Relaxed structures from a DFT study of the bcc Ta(110) / fcc Cu(111) junction

They can include metastable forms and reference structures, such as a clean host or a free molecule. Learned potentials proposed many of the starting structures, and made any amorphous part.

The stack (Cu70Ta50), relaxed in r2SCAN under constraints:
120
Lattice="8.6723 0 0 -2.3668 8.9219 0 0 0 34" pbc="T T F"
Ta 1.616 0.446 6.5
Ta 4.848 1.338 6.5
Ta -0.592 2.23 6.5
Ta 2.641 3.123 6.5
Ta 5.873 4.015 6.5
Ta 0.433 4.907 6.5
Ta 3.665 5.799 6.5
Ta -1.775 6.691 6.5
Ta 1.457 7.584 6.5
Ta 4.689 8.476 6.5
Ta 0 0 8.833
Ta 3.232 0.892 8.833
Ta 6.465 1.784 8.833
Ta 1.024 2.677 8.833
Ta 4.257 3.569 8.833
Ta -1.183 4.461 8.833
Ta 2.049 5.353 8.833
Ta 5.281 6.245 8.833
Ta -0.159 7.138 8.833
Ta 3.073 8.03 8.833
Ta 3.664 5.795 11.149
Ta -1.774 6.69 11.142
Ta 1.457 7.586 11.148
Ta 1.617 0.451 11.162
Ta 4.85 1.34 11.162
Ta -0.592 2.232 11.171
Ta 2.639 3.12 11.162
Ta 5.871 4.011 11.162
Ta 0.431 4.903 11.151
Ta 4.692 8.478 11.151
Ta 8.669 0.007 13.471
Ta 3.235 0.887 13.495
Ta 6.463 1.797 13.499
Ta 1.022 2.665 13.505
Ta 4.252 3.571 13.488
Ta -1.182 4.456 13.477
Ta 2.047 5.345 13.462
Ta 5.284 6.249 13.46
Ta -0.162 7.133 13.454
Ta 3.075 8.034 13.467
Ta 0.477 4.911 15.744
Ta -1.76 6.685 15.73
Ta 4.68 8.467 15.744
Ta 1.591 0.403 15.791
Ta 4.854 1.337 15.788
Ta 8.048 2.243 15.84
Ta 2.67 3.119 15.789
Ta 5.85 4.063 15.801
Ta 3.653 5.818 15.761
Ta 1.451 7.564 15.755
Cu -0.445 7.272 17.949
Cu -0.742 4.704 18.012
Cu 1.666 5.94 17.987
Cu 5.785 5.98 17.994
Cu 3.701 7.325 18.029
Cu 6.051 8.541 17.978
Cu 6.162 0.872 18.062
Cu 3.822 2.182 18.127
Cu 1.493 3.479 18.094
Cu 3.782 4.581 18.087
Cu 1.582 8.668 18.106
Cu 5.983 3.28 18.238
Cu 1.755 0.992 18.254
Cu -0.458 2.113 18.359
Cu 0.143 6.002 20.088
Cu 4.452 6.014 20.137
Cu 2.276 7.287 20.135
Cu 6.638 7.257 20.084
Cu 4.451 8.544 20.141
Cu 4.606 0.93 20.196
Cu 2.382 2.239 20.244
Cu 0.167 3.509 20.243
Cu 4.518 3.466 20.239
Cu 2.326 4.749 20.16
Cu 6.637 4.748 20.173
Cu 0.1 8.538 20.183
Cu 0.279 0.862 20.279
Cu 6.729 2.159 20.299
Cu -1.314 6.038 22.219
Cu 3.017 6.045 22.238
Cu 0.825 7.301 22.234
Cu 5.165 7.304 22.219
Cu 2.961 8.578 22.233
Cu 3.12 0.932 22.253
Cu 7.461 0.915 22.285
Cu 0.919 2.218 22.279
Cu 5.251 2.212 22.286
Cu 3.059 3.505 22.276
Cu 7.394 3.502 22.28
Cu 0.874 4.78 22.251
Cu 5.205 4.777 22.258
Cu -1.37 8.556 22.264
Cu 1.668 0.97 24.314
Cu 6.004 0.97 24.314
Cu -0.529 2.244 24.314
Cu 3.807 2.244 24.314
Cu 1.611 3.519 24.314
Cu 5.947 3.519 24.314
Cu -0.586 4.794 24.314
Cu 3.751 4.794 24.314
Cu 1.554 6.068 24.314
Cu 5.89 6.068 24.314
Cu -0.642 7.343 24.314
Cu 3.694 7.343 24.314
Cu 1.497 8.617 24.314
Cu 5.834 8.617 24.314
Cu 0.2 0.996 26.379
Cu 4.536 0.996 26.379
Cu 2.339 2.271 26.379
Cu 6.676 2.271 26.379
Cu 0.143 3.545 26.379
Cu 4.479 3.545 26.379
Cu 2.283 4.82 26.379
Cu 6.619 4.82 26.379
Cu 0.086 6.094 26.379
Cu 4.422 6.094 26.379
Cu 2.226 7.369 26.379
Cu 6.562 7.369 26.379
Cu 0.029 8.643 26.379
Cu 4.365 8.643 26.379

The stack (Cu70Ta50), relaxed in r2SCAN under constraints:
120
Lattice="8.6723 0 0 -2.3668 8.9219 0 0 0 34" pbc="T T F"
Ta 1.616 0.446 6.5
Ta 4.848 1.338 6.5
Ta -0.592 2.23 6.5
Ta 2.641 3.123 6.5
Ta 5.873 4.015 6.5
Ta 0.433 4.907 6.5
Ta 3.665 5.799 6.5
Ta -1.775 6.691 6.5
Ta 1.457 7.584 6.5
Ta 4.689 8.476 6.5
Ta 0 0 8.833
Ta 3.232 0.892 8.833
Ta 6.465 1.784 8.833
Ta 1.024 2.677 8.833
Ta 4.257 3.569 8.833
Ta -1.183 4.461 8.833
Ta 2.049 5.353 8.833
Ta 5.281 6.245 8.833
Ta -0.159 7.138 8.833
Ta 3.073 8.03 8.833
Ta 1.615 0.444 11.145
Ta 4.849 1.337 11.146
Ta -0.59 2.231 11.145
Ta 2.642 3.127 11.154
Ta 5.876 4.018 11.157
Ta 0.434 4.91 11.169
Ta 3.665 5.799 11.163
Ta 6.896 6.689 11.168
Ta 1.455 7.58 11.157
Ta 4.689 8.47 11.155
Ta 3.23 0.885 13.457
Ta 6.467 1.79 13.459
Ta 1.02 2.676 13.461
Ta 4.261 3.57 13.477
Ta -1.183 4.471 13.49
Ta 2.051 5.344 13.501
Ta 5.279 6.255 13.502
Ta -0.159 7.127 13.49
Ta 3.07 8.028 13.477
Ta -2.364 8.92 13.463
Ta 1.638 0.449 15.732
Ta 8.067 2.221 15.732
Ta 4.849 1.338 15.755
Ta 2.642 3.083 15.769
Ta 5.854 4.014 15.764
Ta 0.429 4.874 15.822
Ta 3.666 5.801 15.798
Ta -1.778 6.73 15.826
Ta 1.483 7.587 15.765
Ta 4.682 8.511 15.777
Cu 0.376 0.025 17.973
Cu 2.822 1.299 17.975
Cu 6.936 1.343 17.989
Cu 0.69 2.608 17.966
Cu 4.84 2.695 18.046
Cu 7.145 3.85 18.029
Cu 0.204 7.707 18.036
Cu 2.548 8.866 18.044
Cu 4.84 5.121 18.109
Cu 2.486 6.442 18.114
Cu 2.67 4.016 18.159
Cu 4.693 7.528 18.17
Cu 0.451 5.199 18.329
Cu 6.907 6.312 18.327
Cu 3.428 0.07 20.126
Cu 7.74 0.071 20.141
Cu 1.249 1.318 20.077
Cu 5.559 1.346 20.126
Cu 3.38 2.615 20.144
Cu 7.744 2.585 20.112
Cu 1.198 3.859 20.225
Cu 5.544 3.882 20.172
Cu 3.322 5.198 20.218
Cu -1.105 7.744 20.205
Cu 3.247 7.723 20.208
Cu -1.009 5.124 20.305
Cu 5.443 6.427 20.284
Cu 1.105 6.496 20.253
Cu 1.972 0.103 22.234
Cu 6.305 0.105 22.245
Cu -0.217 1.362 22.216
Cu 4.113 1.369 22.23
Cu 1.92 2.622 22.243
Cu 6.257 2.632 22.226
Cu 4.049 3.908 22.241
Cu -0.28 3.886 22.276
Cu 1.845 5.189 22.266
Cu 6.179 5.177 22.29
Cu -0.355 6.477 22.283
Cu 3.977 6.473 22.285
Cu 1.792 7.761 22.268
Cu 6.125 7.756 22.268
Cu 0.508 0.124 24.313
Cu 4.844 0.124 24.313
Cu 2.647 1.398 24.313
Cu 6.983 1.398 24.313
Cu 0.451 2.673 24.313
Cu 4.787 2.673 24.313
Cu 2.59 3.947 24.313
Cu 6.927 3.947 24.313
Cu 0.394 5.222 24.313
Cu 4.73 5.222 24.313
Cu 2.534 6.496 24.313
Cu 6.87 6.496 24.313
Cu 0.337 7.771 24.313
Cu 4.673 7.771 24.313
Cu 3.376 0.15 26.379
Cu 7.712 0.15 26.379
Cu 1.179 1.424 26.379
Cu 5.515 1.424 26.379
Cu 3.319 2.699 26.379
Cu 7.655 2.699 26.379
Cu 1.122 3.973 26.379
Cu 5.459 3.973 26.379
Cu -1.074 5.248 26.379
Cu 3.262 5.248 26.379
Cu 1.066 6.522 26.379
Cu 5.402 6.522 26.379
Cu -1.131 7.797 26.379
Cu 3.205 7.797 26.379

The stack (Cu70Ta50), relaxed in r2SCAN under constraints:
120
Lattice="8.6723 0 0 -2.3668 8.9219 0 0 0 34" pbc="T T F"
Ta 1.616 0.446 6.5
Ta 4.848 1.338 6.5
Ta -0.592 2.23 6.5
Ta 2.641 3.123 6.5
Ta 5.873 4.015 6.5
Ta 0.433 4.907 6.5
Ta 3.665 5.799 6.5
Ta -1.775 6.691 6.5
Ta 1.457 7.584 6.5
Ta 4.689 8.476 6.5
Ta 0 0 8.833
Ta 3.232 0.892 8.833
Ta 6.465 1.784 8.833
Ta 1.024 2.677 8.833
Ta 4.257 3.569 8.833
Ta -1.183 4.461 8.833
Ta 2.049 5.353 8.833
Ta 5.281 6.245 8.833
Ta -0.159 7.138 8.833
Ta 3.073 8.03 8.833
Ta 1.612 0.447 11.145
Ta 4.852 1.338 11.146
Ta 8.078 2.235 11.15
Ta 4.692 8.47 11.15
Ta 2.644 3.125 11.156
Ta 5.873 4.021 11.163
Ta 0.435 4.905 11.165
Ta 3.663 5.8 11.164
Ta 6.898 6.686 11.163
Ta 1.453 7.581 11.155
Ta 3.23 0.89 13.465
Ta 6.462 1.791 13.454
Ta 1.02 2.673 13.482
Ta 4.258 3.576 13.475
Ta -1.184 4.461 13.511
Ta 2.051 5.351 13.486
Ta 5.282 6.249 13.511
Ta -0.158 7.126 13.474
Ta 3.074 8.032 13.48
Ta 6.306 8.916 13.453
Ta 1.587 0.454 15.738
Ta 4.871 1.328 15.748
Ta 8.011 2.217 15.747
Ta 2.679 3.087 15.773
Ta 5.785 4.019 15.793
Ta 0.512 4.872 15.805
Ta 3.599 5.828 15.809
Ta -1.681 6.7 15.794
Ta 1.428 7.609 15.769
Ta 4.74 8.486 15.753
Cu 0.03 0.18 17.937
Cu 6.557 1.459 17.946
Cu 4.4 2.779 18.011
Cu -0.171 7.822 17.999
Cu 4.389 0.127 18.083
Cu 2.304 1.483 18.066
Cu 0.178 2.779 18.101
Cu 2.162 4.108 18.119
Cu 2.046 6.497 18.106
Cu 4.125 7.729 18.136
Cu 6.641 3.964 18.193
Cu 4.364 5.189 18.196
Cu -0.146 5.381 18.219
Cu 6.298 6.548 18.228
Cu 7.277 0.198 20.11
Cu 0.767 1.458 20.135
Cu 5.093 1.478 20.12
Cu 2.94 0.204 20.156
Cu 7.264 2.706 20.184
Cu 2.899 2.77 20.157
Cu 5.059 3.994 20.223
Cu 0.69 4.053 20.21
Cu 2.833 5.314 20.222
Cu 0.621 6.613 20.209
Cu -1.572 7.873 20.158
Cu 2.748 7.853 20.209
Cu 7.144 5.316 20.27
Cu 4.935 6.58 20.266
Cu 1.484 0.235 22.24
Cu 5.823 0.238 22.234
Cu 3.626 1.507 22.23
Cu 7.967 1.491 22.238
Cu 1.424 2.773 22.239
Cu 5.768 2.762 22.252
Cu -0.776 4.043 22.266
Cu 3.559 4.048 22.257
Cu 1.357 5.335 22.265
Cu 5.691 5.325 22.287
Cu -0.837 6.618 22.268
Cu 3.491 6.611 22.284
Cu 1.304 7.891 22.264
Cu 5.646 7.891 22.251
Cu 0.021 0.263 24.313
Cu 4.357 0.263 24.313
Cu 2.161 1.538 24.313
Cu 6.497 1.538 24.313
Cu -0.036 2.812 24.313
Cu 4.3 2.812 24.313
Cu 2.104 4.087 24.313
Cu 6.44 4.087 24.313
Cu -0.093 5.361 24.313
Cu 4.243 5.361 24.313
Cu 2.047 6.636 24.313
Cu 6.383 6.636 24.313
Cu -0.15 7.911 24.313
Cu 4.187 7.911 24.313
Cu 2.889 0.289 26.379
Cu 7.225 0.289 26.379
Cu 0.692 1.564 26.379
Cu 5.029 1.564 26.379
Cu 2.832 2.838 26.379
Cu 7.168 2.838 26.379
Cu 0.636 4.113 26.379
Cu 4.972 4.113 26.379
Cu 2.775 5.387 26.379
Cu 7.112 5.387 26.379
Cu 0.579 6.662 26.379
Cu 4.915 6.662 26.379
Cu -1.618 7.937 26.379
Cu 2.719 7.937 26.379

The stack (Cu70Ta50), relaxed in r2SCAN under constraints:
120
Lattice="8.6723 0 0 -2.3668 8.9219 0 0 0 34" pbc="T T F"
Ta 1.616 0.446 6.5
Ta 4.848 1.338 6.5
Ta -0.592 2.23 6.5
Ta 2.641 3.123 6.5
Ta 5.873 4.015 6.5
Ta 0.433 4.907 6.5
Ta 3.665 5.799 6.5
Ta -1.775 6.691 6.5
Ta 1.457 7.584 6.5
Ta 4.689 8.476 6.5
Ta 0 0 8.833
Ta 3.232 0.892 8.833
Ta 6.465 1.784 8.833
Ta 1.024 2.677 8.833
Ta 4.257 3.569 8.833
Ta -1.183 4.461 8.833
Ta 2.049 5.353 8.833
Ta 5.281 6.245 8.833
Ta -0.159 7.138 8.833
Ta 3.073 8.03 8.833
Ta 1.615 0.444 11.146
Ta 4.848 1.337 11.147
Ta -0.59 2.231 11.144
Ta 2.642 3.127 11.154
Ta 5.876 4.018 11.156
Ta 0.434 4.91 11.168
Ta 3.665 5.8 11.163
Ta 6.897 6.69 11.169
Ta 1.455 7.58 11.158
Ta 4.688 8.47 11.156
Ta 3.23 0.885 13.458
Ta 6.466 1.79 13.458
Ta 1.02 2.676 13.46
Ta 4.26 3.571 13.475
Ta -1.184 4.471 13.486
Ta 2.051 5.344 13.5
Ta 5.279 6.256 13.502
Ta -0.16 7.126 13.492
Ta 3.069 8.028 13.479
Ta -2.364 8.92 13.465
Ta 1.642 0.45 15.734
Ta 8.07 2.221 15.732
Ta 4.846 1.341 15.756
Ta 2.641 3.086 15.767
Ta 5.854 4.013 15.761
Ta 0.425 4.869 15.816
Ta 3.666 5.801 15.799
Ta -1.781 6.727 15.827
Ta 1.482 7.585 15.77
Ta 4.68 8.515 15.779
Cu 0.377 0.068 17.975
Cu 2.817 1.336 17.977
Cu 6.931 1.378 17.987
Cu 0.693 2.651 17.962
Cu 4.84 2.73 18.041
Cu 7.158 3.896 18.02
Cu 0.215 7.755 18.044
Cu 2.545 8.901 18.049
Cu 2.681 4.057 18.147
Cu 4.861 5.16 18.104
Cu 2.507 6.482 18.118
Cu 4.701 7.569 18.176
Cu 0.464 5.257 18.312
Cu 6.92 6.366 18.33
Cu 3.429 0.109 20.133
Cu 7.743 0.114 20.146
Cu 1.246 1.36 20.08
Cu 5.556 1.386 20.129
Cu 7.743 2.626 20.112
Cu 3.38 2.657 20.144
Cu 1.203 3.905 20.217
Cu 5.553 3.92 20.175
Cu 3.338 5.234 20.222
Cu -1.094 7.787 20.216
Cu 3.256 7.764 20.213
Cu -0.997 5.167 20.3
Cu 1.121 6.533 20.259
Cu 5.456 6.472 20.286
Cu 0.557 0.1 22.248
Cu 4.894 0.095 22.248
Cu 2.698 1.359 22.227
Cu 7.034 1.36 22.233
Cu 0.511 2.617 22.24
Cu 4.843 2.624 22.24
Cu 2.662 3.898 22.26
Cu 6.994 3.878 22.272
Cu 0.475 5.175 22.287
Cu 4.802 5.163 22.282
Cu 2.604 6.46 22.283
Cu 6.941 6.46 22.291
Cu 4.732 7.745 22.274
Cu 0.392 7.751 22.275
Cu 2.027 0.048 24.319
Cu 6.363 0.048 24.319
Cu -0.17 1.323 24.319
Cu 4.166 1.323 24.319
Cu 1.97 2.597 24.319
Cu 6.306 2.597 24.319
Cu -0.227 3.872 24.319
Cu 4.109 3.872 24.319
Cu 1.913 5.147 24.319
Cu 6.249 5.147 24.319
Cu -0.283 6.421 24.319
Cu 4.053 6.421 24.319
Cu 1.856 7.696 24.319
Cu 6.192 7.696 24.319
Cu 3.495 0.022 26.384
Cu 7.831 0.022 26.384
Cu 1.298 1.297 26.384
Cu 5.634 1.297 26.384
Cu 3.438 2.571 26.384
Cu 7.774 2.571 26.384
Cu 1.241 3.846 26.384
Cu 5.578 3.846 26.384
Cu -0.955 5.12 26.384
Cu 3.381 5.12 26.384
Cu 1.185 6.395 26.384
Cu 5.521 6.395 26.384
Cu -1.012 7.67 26.384
Cu 3.324 7.67 26.384

The stack (Cu69Ta50), relaxed in r2SCAN under constraints:
119
Lattice="8.6723 0 0 -2.3668 8.9219 0 0 0 34" pbc="T T F"
Ta 1.616 0.446 6.5
Ta 4.848 1.338 6.5
Ta -0.592 2.23 6.5
Ta 2.641 3.123 6.5
Ta 5.873 4.015 6.5
Ta 0.433 4.907 6.5
Ta 3.665 5.799 6.5
Ta -1.775 6.691 6.5
Ta 1.457 7.584 6.5
Ta 4.689 8.476 6.5
Ta 0 0 8.833
Ta 3.232 0.892 8.833
Ta 6.465 1.784 8.833
Ta 1.024 2.677 8.833
Ta 4.257 3.569 8.833
Ta -1.183 4.461 8.833
Ta 2.049 5.353 8.833
Ta 5.281 6.245 8.833
Ta -0.159 7.138 8.833
Ta 3.073 8.03 8.833
Ta 1.616 0.445 11.125
Ta 4.847 1.343 11.141
Ta 4.691 8.47 11.142
Ta -0.589 2.239 11.151
Ta 2.641 3.132 11.16
Ta 5.877 4.02 11.16
Ta 0.434 4.909 11.18
Ta 3.663 5.795 11.161
Ta 6.898 6.681 11.163
Ta 1.456 7.576 11.152
Ta 0.004 0.002 13.442
Ta 3.227 0.887 13.441
Ta 6.466 1.795 13.446
Ta 1.02 2.68 13.462
Ta 4.268 3.573 13.48
Ta -1.162 4.483 13.537
Ta 2.03 5.332 13.534
Ta 5.274 6.243 13.484
Ta -0.156 7.131 13.468
Ta 3.074 8.02 13.45
Ta 1.618 0.439 15.709
Ta 4.858 1.325 15.725
Ta 8.056 2.228 15.709
Ta 2.639 3.072 15.749
Ta 1.487 7.589 15.718
Ta 4.68 8.495 15.734
Ta 5.889 4.027 15.793
Ta 3.653 5.79 15.785
Ta -1.778 6.735 15.77
Ta 0.439 4.91 16.011
Cu 2.874 1.139 17.916
Cu 0.707 2.359 17.923
Cu 0.152 7.506 17.942
Cu -2.02 8.729 17.921
Cu 6.957 1.2 17.953
Cu 4.878 2.542 18.035
Cu 7.271 3.702 18.016
Cu 2.3 6.191 18.015
Cu 2.565 8.677 17.963
Cu 2.613 3.818 18.144
Cu 4.756 4.931 18.099
Cu 4.639 7.32 18.064
Cu 6.888 6.064 18.202
Cu 1.198 1.114 20.015
Cu 1.001 8.765 20.03
Cu 5.496 1.13 20.059
Cu 3.321 2.421 20.084
Cu 7.687 2.378 20.073
Cu 1.095 3.699 20.068
Cu 5.504 3.686 20.133
Cu 0.997 6.243 20.08
Cu -1.169 7.531 20.099
Cu 3.17 7.486 20.097
Cu 5.303 8.777 20.064
Cu -1.058 4.931 20.194
Cu 3.251 5.001 20.158
Cu 5.396 6.225 20.187
Cu -0.288 1.146 22.143
Cu 4.035 1.155 22.144
Cu 1.839 2.43 22.141
Cu -0.465 8.817 22.145
Cu 6.184 2.413 22.159
Cu -0.352 3.684 22.178
Cu 3.983 3.703 22.169
Cu 1.766 4.985 22.159
Cu 6.117 4.976 22.206
Cu -0.42 6.27 22.179
Cu 3.916 6.267 22.198
Cu 1.716 7.537 22.156
Cu 6.061 7.548 22.18
Cu 3.861 8.806 22.154
Cu 2.573 1.188 24.223
Cu 6.909 1.188 24.223
Cu 0.376 2.463 24.223
Cu 4.713 2.463 24.223
Cu 2.516 3.737 24.223
Cu 6.852 3.737 24.223
Cu 0.32 5.012 24.223
Cu 4.656 5.012 24.223
Cu 2.459 6.286 24.223
Cu 6.796 6.286 24.223
Cu 0.263 7.561 24.223
Cu 4.599 7.561 24.223
Cu -1.934 8.835 24.223
Cu 2.403 8.835 24.223
Cu 1.105 1.214 26.289
Cu 5.441 1.214 26.289
Cu 3.245 2.489 26.289
Cu 7.581 2.489 26.289
Cu 1.048 3.763 26.289
Cu 5.384 3.763 26.289
Cu -1.148 5.038 26.289
Cu 3.188 5.038 26.289
Cu 0.991 6.312 26.289
Cu 5.328 6.312 26.289
Cu -1.205 7.587 26.289
Cu 3.131 7.587 26.289
Cu 0.935 8.861 26.289
Cu 5.271 8.861 26.289

The stack (Cu70Ta50), relaxed in r2SCAN under constraints:
120
Lattice="8.6723 0 0 -2.3668 8.9219 0 0 0 34" pbc="T T F"
Ta 1.616 0.446 6.5
Ta 4.848 1.338 6.5
Ta -0.592 2.23 6.5
Ta 2.641 3.123 6.5
Ta 5.873 4.015 6.5
Ta 0.433 4.907 6.5
Ta 3.665 5.799 6.5
Ta -1.775 6.691 6.5
Ta 1.457 7.584 6.5
Ta 4.689 8.476 6.5
Ta 0 0 8.833
Ta 3.232 0.892 8.833
Ta 6.465 1.784 8.833
Ta 1.024 2.677 8.833
Ta 4.257 3.569 8.833
Ta -1.183 4.461 8.833
Ta 2.049 5.353 8.833
Ta 5.281 6.245 8.833
Ta -0.159 7.138 8.833
Ta 3.073 8.03 8.833
Ta 1.617 0.444 11.16
Ta 4.85 1.345 11.162
Ta -0.591 2.23 11.159
Ta 2.639 3.116 11.161
Ta 5.873 4.017 11.16
Ta 0.433 4.903 11.153
Ta 3.665 5.797 11.151
Ta -1.775 6.692 11.153
Ta 1.458 7.586 11.152
Ta 4.689 8.48 11.153
Ta 0.003 0.001 13.475
Ta 3.235 0.893 13.485
Ta 6.463 1.79 13.484
Ta 1.026 2.669 13.482
Ta 4.256 3.569 13.486
Ta 7.487 4.459 13.473
Ta 2.048 5.347 13.46
Ta 5.279 6.247 13.469
Ta -0.157 7.137 13.471
Ta 3.071 8.034 13.46
Ta 0.434 4.93 15.747
Ta 4.676 8.448 15.743
Ta 1.617 0.45 15.798
Ta 4.855 1.339 15.805
Ta -0.589 2.226 15.789
Ta 2.634 3.125 15.803
Ta 5.889 4.016 15.796
Ta 3.646 5.774 15.757
Ta 6.895 6.695 15.776
Ta 1.473 7.602 15.763
Cu 5.329 5.583 17.945
Cu -0.266 7.793 17.944
Cu 6.545 0.87 18.025
Cu 4.799 2.813 18.045
Cu 0.9 3.567 18.027
Cu -0.941 5.402 17.993
Cu 1.437 6.096 18.006
Cu 3.607 7.283 17.992
Cu 6.001 7.948 18
Cu 0.359 1.245 18.087
Cu 2.674 1.702 18.063
Cu 7.124 3.163 18.091
Cu 3.149 4.508 18.099
Cu 1.908 8.891 18.097
Cu 5.892 4.7 20.119
Cu 3.647 6.001 20.118
Cu 1.439 7.381 20.124
Cu -0.812 8.674 20.124
Cu 8.027 0.926 20.22
Cu 3.75 0.986 20.234
Cu 1.524 2.246 20.179
Cu 5.909 2.203 20.178
Cu -0.584 3.532 20.227
Cu 3.691 3.46 20.22
Cu 1.509 4.797 20.153
Cu -0.668 6.133 20.217
Cu 5.76 7.236 20.226
Cu 3.575 8.576 20.155
Cu 2.275 0.993 22.249
Cu 2.217 3.544 22.248
Cu 6.57 3.525 22.246
Cu 4.375 4.811 22.225
Cu 2.169 6.093 22.218
Cu 4.3 7.344 22.24
Cu -0.025 7.385 22.241
Cu -2.226 8.617 22.249
Cu 2.115 8.627 22.246
Cu 6.61 0.971 22.26
Cu 0.085 2.25 22.262
Cu 4.431 2.263 22.271
Cu 0.039 4.822 22.257
Cu 6.514 6.06 22.255
Cu 0.824 1.016 24.305
Cu 5.16 1.016 24.305
Cu 2.964 2.29 24.305
Cu 7.3 2.29 24.305
Cu 0.767 3.565 24.305
Cu 5.104 3.565 24.305
Cu 2.907 4.84 24.305
Cu 7.243 4.84 24.305
Cu 0.711 6.114 24.305
Cu 5.047 6.114 24.305
Cu -1.486 7.389 24.305
Cu 2.85 7.389 24.305
Cu 0.654 8.663 24.305
Cu 4.99 8.663 24.305
Cu 3.692 1.042 26.37
Cu 8.028 1.042 26.37
Cu 1.496 2.316 26.37
Cu 5.832 2.316 26.37
Cu -0.701 3.591 26.37
Cu 3.636 3.591 26.37
Cu 1.439 4.866 26.37
Cu 5.775 4.866 26.37
Cu -0.757 6.14 26.37
Cu 3.579 6.14 26.37
Cu 1.382 7.415 26.37
Cu 5.718 7.415 26.37
Cu -0.814 8.689 26.37
Cu 3.522 8.689 26.37

The stack (Cu68Ta50), relaxed in r2SCAN under constraints:
118
Lattice="8.6723 0 0 -2.3668 8.9219 0 0 0 34" pbc="T T F"
Ta 1.616 0.446 6.5
Ta 4.848 1.338 6.5
Ta -0.592 2.23 6.5
Ta 2.641 3.123 6.5
Ta 5.873 4.015 6.5
Ta 0.433 4.907 6.5
Ta 3.665 5.799 6.5
Ta -1.775 6.691 6.5
Ta 1.457 7.584 6.5
Ta 4.689 8.476 6.5
Ta 0 0 8.833
Ta 3.232 0.892 8.833
Ta 6.465 1.784 8.833
Ta 1.024 2.677 8.833
Ta 4.257 3.569 8.833
Ta -1.183 4.461 8.833
Ta 2.049 5.353 8.833
Ta 5.281 6.245 8.833
Ta -0.159 7.138 8.833
Ta 3.073 8.03 8.833
Ta 0.43 4.894 11.131
Ta 3.665 5.799 11.129
Ta -1.771 6.706 11.131
Ta 1.618 0.464 11.179
Ta 4.849 1.34 11.169
Ta 8.081 2.216 11.181
Ta 2.641 3.117 11.159
Ta 5.878 4.006 11.154
Ta 1.453 7.594 11.151
Ta 4.692 8.485 11.157
Ta -1.181 4.456 13.444
Ta 2.038 5.343 13.434
Ta 5.289 6.26 13.429
Ta -0.163 7.144 13.437
Ta 0.024 0.025 13.525
Ta 3.232 0.898 13.537
Ta 6.469 1.787 13.539
Ta 1.003 2.656 13.526
Ta 4.261 3.566 13.464
Ta 3.071 8.041 13.457
Ta 2.655 3.17 15.739
Ta 5.89 4.069 15.726
Ta 0.411 4.867 15.693
Ta 3.664 5.805 15.708
Ta -1.754 6.726 15.678
Ta 1.438 7.533 15.707
Ta 4.678 8.439 15.733
Ta 4.853 1.346 15.831
Ta 1.693 0.493 15.972
Ta 8.014 2.197 15.977
Cu 1.159 3.139 17.914
Cu -0.953 4.549 17.885
Cu 1.597 5.761 17.88
Cu 5.646 5.934 17.863
Cu -0.43 7.125 17.857
Cu 3.585 7.273 17.949
Cu 6.187 8.518 17.867
Cu 6.367 0.817 18.008
Cu 3.381 1.978 18.027
Cu 3.639 4.439 17.982
Cu 1.544 8.61 18.007
Cu 5.689 3.088 18.07
Cu -0.039 0.866 19.942
Cu -0.119 5.881 19.95
Cu 6.392 7.177 19.943
Cu -0.185 8.519 19.901
Cu -0.125 3.38 19.999
Cu 2.053 4.578 19.993
Cu 6.356 4.637 19.993
Cu 4.187 5.894 19.991
Cu 2.002 7.174 19.989
Cu 4.383 0.831 20.067
Cu 2.072 2.087 20.051
Cu 6.486 2.086 20.126
Cu 4.241 3.313 20.086
Cu 4.205 8.431 20.054
Cu 0.521 7.219 22.04
Cu -1.662 8.493 22.024
Cu 2.844 0.829 22.067
Cu 7.188 0.82 22.101
Cu 0.628 2.118 22.07
Cu 4.985 2.108 22.128
Cu 2.775 3.386 22.102
Cu 7.12 3.41 22.099
Cu 0.585 4.674 22.068
Cu 4.92 4.664 22.085
Cu 2.722 5.93 22.064
Cu 7.069 5.942 22.053
Cu 4.885 7.185 22.073
Cu 2.681 8.462 22.085
Cu 1.375 0.868 24.133
Cu 5.711 0.868 24.133
Cu 3.514 2.142 24.133
Cu 7.851 2.142 24.133
Cu 1.318 3.417 24.133
Cu 5.654 3.417 24.133
Cu -0.879 4.692 24.133
Cu 3.458 4.692 24.133
Cu 1.261 5.966 24.133
Cu 5.597 5.966 24.133
Cu -0.935 7.241 24.133
Cu 3.401 7.241 24.133
Cu 1.204 8.515 24.133
Cu 5.54 8.515 24.133
Cu -0.093 0.894 26.198
Cu 4.243 0.894 26.198
Cu 2.046 2.168 26.198
Cu 6.382 2.168 26.198
Cu -0.15 3.443 26.198
Cu 4.186 3.443 26.198
Cu 1.989 4.718 26.198
Cu 6.326 4.718 26.198
Cu -0.207 5.992 26.198
Cu 4.129 5.992 26.198
Cu 1.933 7.267 26.198
Cu 6.269 7.267 26.198
Cu -0.264 8.541 26.198
Cu 4.072 8.541 26.198
